Relaxed structures: Fm-3m CaF2(110) on Pnnm CaBr2(110)

6 cells of CaF2(110) on 3 of CaBr2(110), with [001] along [1-11]; the film is strained by +2.9% and −3.5% in the plane and +0.1% along its normal. The learned potential PET-MAD placed the film on the substrate, for up to three pairs of terminations. DFT then relaxed up to 6 Å on each side of the interface, with the rest of the substrate held and the rest of the film rigid, and the same atoms of each slab alone.

The interface (48 Br, 84 Ca and 120 F atoms), relaxed in r2SCAN+rVV10:
252
Lattice="4.3331 9.5426 0 -8.6662 9.5426 0 0 0 50.4" pbc="T T F"
Br -4.334 9.337 6.646
Br -0.001 9.337 6.646
Br -4.334 18.88 6.646
Br -2.166 5.943 7.877
Br 2.167 5.943 7.877
Br -2.166 15.486 7.877
Ca -6.501 8.947 8.389
Ca -2.168 8.947 8.389
Ca 2.165 8.948 8.389
Ca 0.002 4.182 8.618
Ca -4.332 13.724 8.618
Ca 0.002 13.724 8.618
Br -6.496 11.882 8.942
Br -2.163 11.882 8.942
Br 2.17 11.882 8.942
Br -4.334 8.627 10.379
Br -0.001 8.627 10.379
Br -4.334 18.169 10.379
Br -0.001 4.705 11.376
Br -4.333 14.247 11.376
Br -0.001 14.247 11.376
Br -6.5 11.011 12.993
Br -2.167 11.011 12.993
Br 2.166 11.011 12.993
Ca -2.166 4.346 13.237
Ca -4.333 9.117 13.237
Ca 0 9.117 13.237
Ca -6.5 13.889 13.237
Ca -2.167 13.889 13.237
Ca -4.333 18.66 13.237
Br -6.5 7.224 13.481
Br -2.167 7.224 13.481
Br 2.167 7.224 13.481
Br 0 4.186 15.139
Br -4.333 13.729 15.139
Br 0 13.729 15.139
Br -4.333 9.49 16.101
Br 0 9.49 16.101
Br -4.333 19.032 16.101
Br -2.166 6.452 17.759
Br 2.166 6.452 17.759
Br -2.167 15.995 17.759
Ca 0 4.559 18.003
Ca -6.5 9.33 18.003
Ca -2.167 9.33 18.003
Ca 2.167 9.33 18.003
Ca -4.333 14.101 18.003
Ca 0 14.101 18.003
Br -2.167 2.665 18.248
Br -6.5 12.208 18.248
Br -2.166 12.208 18.248
Br 0.011 9.187 19.883
Br -4.323 9.175 19.984
Br -4.37 18.619 19.961
Br -4.221 5.04 20.818
Br -0.077 5.196 20.791
Br -4.272 14.764 20.781
Br -6.733 11.214 22.284
Ca -6.544 14.089 22.444
Ca -2.06 14.271 22.621
Ca -2.095 4.6 22.679
Br -1.707 11.329 22.838
Ca -4.252 9.818 22.896
Ca -4.413 18.73 22.935
Br 2.126 11.172 23.221
Br -6.411 7.586 23.349
Br -2.185 7.665 23.373
Br 2.014 7.331 23.522
Br -4.357 13.385 24.038
Ca 0.008 9.389 24.21
Br 0.077 4.128 24.455
Br -4.174 4.931 24.497
F -4.551 9.866 25.007
F -8.573 9.497 25.105
F 0.145 10.619 26.02
F -0.252 8.122 26.088
Ca -6.359 9.414 26.231
Ca -1.055 1.685 26.268
Ca -2.7 7.538 26.378
Ca 0.986 6.128 26.494
F -5.367 16.218 26.534
F -1.352 5.843 26.614
F -2.882 12.168 26.605
Ca -0.668 12.678 26.578
F -1.967 14.62 26.611
F -2.669 3.136 26.729
F -4.886 7.758 26.716
F -7.562 11.232 26.689
F -6.382 13.844 26.668
Ca -4.165 14.207 26.703
F 2.551 9.796 27.902
F -2.208 9.017 28.034
F -7.104 8.343 28.143
Ca 0.169 9.431 28.143
F -5.56 10.463 28.212
Ca -5.621 6.306 28.323
F 1.367 7.468 28.339
F -0.665 2.644 28.386
Ca -1.986 4.579 28.35
F 0.383 5.004 28.418
F -3.23 6.578 28.39
Ca -3.37 11.02 28.406
F -1.038 11.355 28.434
Ca -6.991 12.573 28.374
F -0.049 13.845 28.418
Ca -4.972 17.346 28.378
F -4.675 12.933 28.52
F -3.627 15.461 28.528
Ca -1.252 1.471 30.236
F -5.092 7.478 30.224
Ca -2.704 7.814 30.231
F -0.439 8.273 30.164
Ca -6.317 9.418 30.187
F 0.827 10.537 30.156
F -4.374 18.585 30.231
F -2.534 3.417 30.289
F -1.44 5.843 30.283
Ca 0.866 6.242 30.265
F -3.93 9.787 30.266
F -7.536 11.358 30.256
F -2.838 12.207 30.298
Ca -0.518 12.606 30.28
F -6.492 13.811 30.306
Ca -4.146 14.196 30.325
F -1.803 14.589 30.292
F -5.485 16.191 30.282
F -0.711 2.667 32.167
Ca -1.982 4.648 32.167
F 0.357 5.04 32.166
Ca -5.593 6.239 32.167
F -3.254 6.631 32.166
F 1.456 7.438 32.167
F -6.865 8.221 32.166
F -2.155 9.028 32.167
Ca 0.184 9.419 32.167
F 2.523 9.812 32.166
F -5.766 10.619 32.167
Ca -3.426 11.01 32.167
F -1.087 11.402 32.166
Ca -7.037 12.6 32.167
F -4.698 12.992 32.166
F 0.012 13.8 32.167
F -3.599 15.39 32.167
Ca -4.871 17.372 32.167
Ca -1.26 1.467 34.087
F -2.532 3.45 34.086
F -1.433 5.848 34.087
Ca 0.907 6.239 34.087
F -5.044 7.438 34.087
Ca -2.704 7.829 34.087
F -0.365 8.221 34.086
Ca -6.315 9.419 34.087
F -3.976 9.812 34.086
F 0.734 10.619 34.087
F -7.587 11.402 34.086
F -2.877 12.209 34.087
Ca -0.538 12.6 34.087
F -6.488 13.8 34.087
Ca -4.149 14.191 34.087
F -1.81 14.583 34.086
F -5.421 16.173 34.086
F -4.321 18.571 34.087
F -0.711 2.667 36.006
Ca -1.982 4.648 36.007
F 0.357 5.04 36.006
Ca -5.593 6.239 36.007
F -3.254 6.631 36.006
F 1.456 7.438 36.006
F -6.865 8.221 36.006
F -2.155 9.028 36.006
Ca 0.184 9.419 36.007
F 2.523 9.812 36.006
F -5.766 10.619 36.006
Ca -3.426 11.01 36.007
F -1.087 11.402 36.006
Ca -7.037 12.6 36.007
F -4.698 12.992 36.006
F 0.012 13.8 36.006
F -3.599 15.39 36.006
Ca -4.871 17.372 36.007
Ca -1.26 1.467 37.926
F -2.532 3.45 37.926
F -1.433 5.848 37.926
Ca 0.907 6.239 37.926
F -5.044 7.438 37.926
Ca -2.704 7.829 37.926
F -0.365 8.221 37.926
Ca -6.315 9.419 37.926
F -3.976 9.812 37.926
F 0.734 10.619 37.926
F -7.587 11.402 37.926
F -2.877 12.209 37.926
Ca -0.538 12.6 37.926
F -6.488 13.8 37.926
Ca -4.149 14.191 37.926
F -1.81 14.583 37.926
F -5.421 16.173 37.926
F -4.321 18.571 37.926
Ca -1.982 4.648 39.827
Ca -5.593 6.238 39.827
Ca 0.184 9.419 39.827
Ca -3.426 11.009 39.827
Ca -7.037 12.6 39.827
Ca -4.871 17.371 39.827
F -0.711 2.665 39.858
F 0.359 5.041 39.857
F -3.252 6.632 39.857
F 1.456 7.436 39.858
F -6.863 8.222 39.857
F -2.155 9.027 39.858
F 2.525 9.813 39.857
F -5.766 10.617 39.858
F -1.085 11.403 39.857
F -4.696 12.993 39.857
F 0.011 13.798 39.858
F -3.599 15.388 39.858
F -2.533 3.443 41.746
F -1.43 5.853 41.745
F -5.041 7.443 41.745
F -0.366 8.214 41.746
F -3.977 9.804 41.746
F 0.737 10.624 41.745
F -7.588 11.395 41.746
F -2.874 12.214 41.745
F -6.485 13.805 41.745
F -1.811 14.576 41.746
F -5.422 16.166 41.746
F -4.318 18.576 41.745
Ca -1.26 1.466 41.833
Ca 0.907 6.237 41.833
Ca -2.704 7.827 41.833
Ca -6.315 9.418 41.833
Ca -0.537 12.599 41.833
Ca -4.148 14.189 41.833
Ca -1.98 4.646 43.533
Ca -5.591 6.236 43.533
Ca 0.186 9.417 43.533
Ca -3.425 11.008 43.533
Ca -7.036 12.598 43.533
Ca -4.869 17.369 43.533
F -0.686 2.707 43.699
F 0.335 4.993 43.692
F -3.276 6.584 43.692
F 1.481 7.478 43.699
F -6.887 8.174 43.692
F -2.13 9.069 43.699
F 2.501 9.765 43.692
F -5.741 10.659 43.699
F -1.109 11.355 43.692
F -4.72 12.945 43.692
F 0.037 13.84 43.699
F -3.574 15.43 43.699

The strained slab of Fm-3m CaF2(110) alone (60 Ca and 120 F atoms), relaxed in r2SCAN+rVV10:
180
Lattice="4.3331 9.5426 0 -8.6662 9.5426 0 0 0 30.72" pbc="T T F"
F -2.55 3.41 6.738
F -1.407 5.891 6.736
F -5.018 7.481 6.736
F -0.383 8.181 6.738
F -3.995 9.771 6.738
F 0.76 10.662 6.737
F -7.605 11.362 6.737
F -2.851 12.253 6.737
F -6.463 13.842 6.736
F -1.828 14.542 6.738
F -5.439 16.134 6.737
F -4.296 18.613 6.736
Ca -1.256 1.47 6.881
Ca 0.911 6.241 6.881
Ca -2.7 7.831 6.881
Ca -6.311 9.422 6.881
Ca -0.534 12.603 6.881
Ca -4.145 14.193 6.881
Ca -1.978 4.651 8.588
Ca -5.589 6.241 8.588
Ca 0.188 9.422 8.588
Ca -3.423 11.013 8.588
Ca -7.034 12.603 8.588
Ca -4.867 17.374 8.588
F -0.706 2.675 8.674
F 0.36 5.037 8.674
F -3.251 6.627 8.674
F 1.461 7.446 8.674
F -6.861 8.218 8.674
F -2.15 9.037 8.674
F 2.527 9.808 8.674
F -5.761 10.627 8.674
F -1.084 11.398 8.674
F -4.695 12.989 8.674
F 0.017 13.808 8.674
F -3.594 15.399 8.674
Ca -1.256 1.471 10.589
F -2.527 3.454 10.559
F -1.43 5.85 10.559
Ca 0.91 6.242 10.589
F -5.041 7.44 10.559
Ca -2.7 7.832 10.589
F -0.36 8.225 10.559
Ca -6.311 9.423 10.589
F -3.971 9.815 10.559
F 0.737 10.621 10.559
F -7.582 11.405 10.559
F -2.874 12.211 10.559
Ca -0.534 12.604 10.589
F -6.485 13.802 10.559
Ca -4.145 14.194 10.589
F -1.805 14.586 10.559
F -5.416 16.177 10.559
F -4.318 18.573 10.559
F -0.707 2.67 12.481
Ca -1.978 4.652 12.481
F 0.36 5.044 12.481
Ca -5.589 6.242 12.481
F -3.25 6.634 12.481
F 1.46 7.441 12.481
F -6.861 8.225 12.481
F -2.151 9.032 12.481
Ca 0.188 9.423 12.481
F 2.527 9.815 12.481
F -5.762 10.622 12.481
Ca -3.423 11.013 12.481
F -1.084 11.405 12.481
Ca -7.034 12.604 12.481
F -4.695 12.996 12.481
F 0.015 13.803 12.481
F -3.596 15.393 12.481
Ca -4.867 17.375 12.481
Ca -1.256 1.471 14.401
F -2.528 3.453 14.401
F -1.429 5.851 14.401
Ca 0.91 6.242 14.401
F -5.04 7.441 14.401
Ca -2.701 7.832 14.401
F -0.362 8.225 14.401
Ca -6.312 9.423 14.401
F -3.973 9.815 14.401
F 0.738 10.622 14.401
F -7.583 11.405 14.401
F -2.873 12.213 14.401
Ca -0.534 12.604 14.401
F -6.484 13.803 14.401
Ca -4.145 14.194 14.401
F -1.806 14.586 14.401
F -5.417 16.177 14.401
F -4.318 18.574 14.401
F -0.707 2.67 16.321
Ca -1.978 4.652 16.321
F 0.36 5.044 16.32
Ca -5.589 6.242 16.321
F -3.25 6.634 16.32
F 1.46 7.441 16.321
F -6.861 8.225 16.32
F -2.151 9.032 16.321
Ca 0.188 9.423 16.321
F 2.527 9.815 16.32
F -5.762 10.622 16.321
Ca -3.423 11.013 16.321
F -1.084 11.405 16.32
Ca -7.034 12.604 16.321
F -4.695 12.996 16.32
F 0.015 13.803 16.321
F -3.596 15.393 16.321
Ca -4.867 17.375 16.321
Ca -1.256 1.471 18.241
F -2.528 3.453 18.24
F -1.429 5.851 18.241
Ca 0.91 6.242 18.241
F -5.04 7.441 18.241
Ca -2.701 7.832 18.241
F -0.362 8.225 18.24
Ca -6.312 9.423 18.241
F -3.973 9.815 18.24
F 0.738 10.622 18.241
F -7.583 11.405 18.24
F -2.873 12.213 18.241
Ca -0.534 12.604 18.241
F -6.484 13.803 18.241
Ca -4.145 14.194 18.241
F -1.806 14.586 18.24
F -5.417 16.177 18.24
F -4.318 18.574 18.241
Ca -1.978 4.651 20.142
Ca -5.589 6.242 20.142
Ca 0.188 9.422 20.142
Ca -3.423 11.013 20.142
Ca -7.034 12.603 20.142
Ca -4.867 17.375 20.142
F -0.707 2.668 20.172
F 0.363 5.045 20.171
F -3.248 6.635 20.171
F 1.459 7.44 20.172
F -6.859 8.226 20.171
F -2.151 9.03 20.172
F 2.529 9.816 20.171
F -5.762 10.62 20.172
F -1.082 11.406 20.171
F -4.693 12.997 20.171
F 0.015 13.801 20.172
F -3.596 15.392 20.172
Ca -1.256 1.469 22.148
F -2.529 3.446 22.06
F -1.426 5.856 22.059
Ca 0.911 6.241 22.148
F -5.037 7.447 22.059
Ca -2.7 7.831 22.148
F -0.363 8.217 22.06
Ca -6.311 9.421 22.148
F -3.973 9.808 22.06
F 0.741 10.627 22.059
F -7.584 11.398 22.06
F -2.87 12.218 22.059
Ca -0.534 12.602 22.148
F -6.481 13.808 22.059
Ca -4.145 14.193 22.148
F -1.807 14.579 22.06
F -5.418 16.169 22.06
F -4.315 18.58 22.059
Ca -1.977 4.649 23.847
Ca -5.588 6.24 23.847
Ca 0.19 9.421 23.847
Ca -3.421 11.011 23.847
Ca -7.032 12.601 23.847
Ca -4.866 17.373 23.847
F -0.682 2.71 24.013
F 0.339 4.997 24.006
F -3.272 6.587 24.006
F 1.485 7.482 24.013
F -6.883 8.178 24.006
F -2.126 9.072 24.013
F 2.505 9.768 24.006
F -5.737 10.662 24.013
F -1.106 11.358 24.006
F -4.717 12.949 24.006
F 0.04 13.843 24.013
F -3.571 15.434 24.013
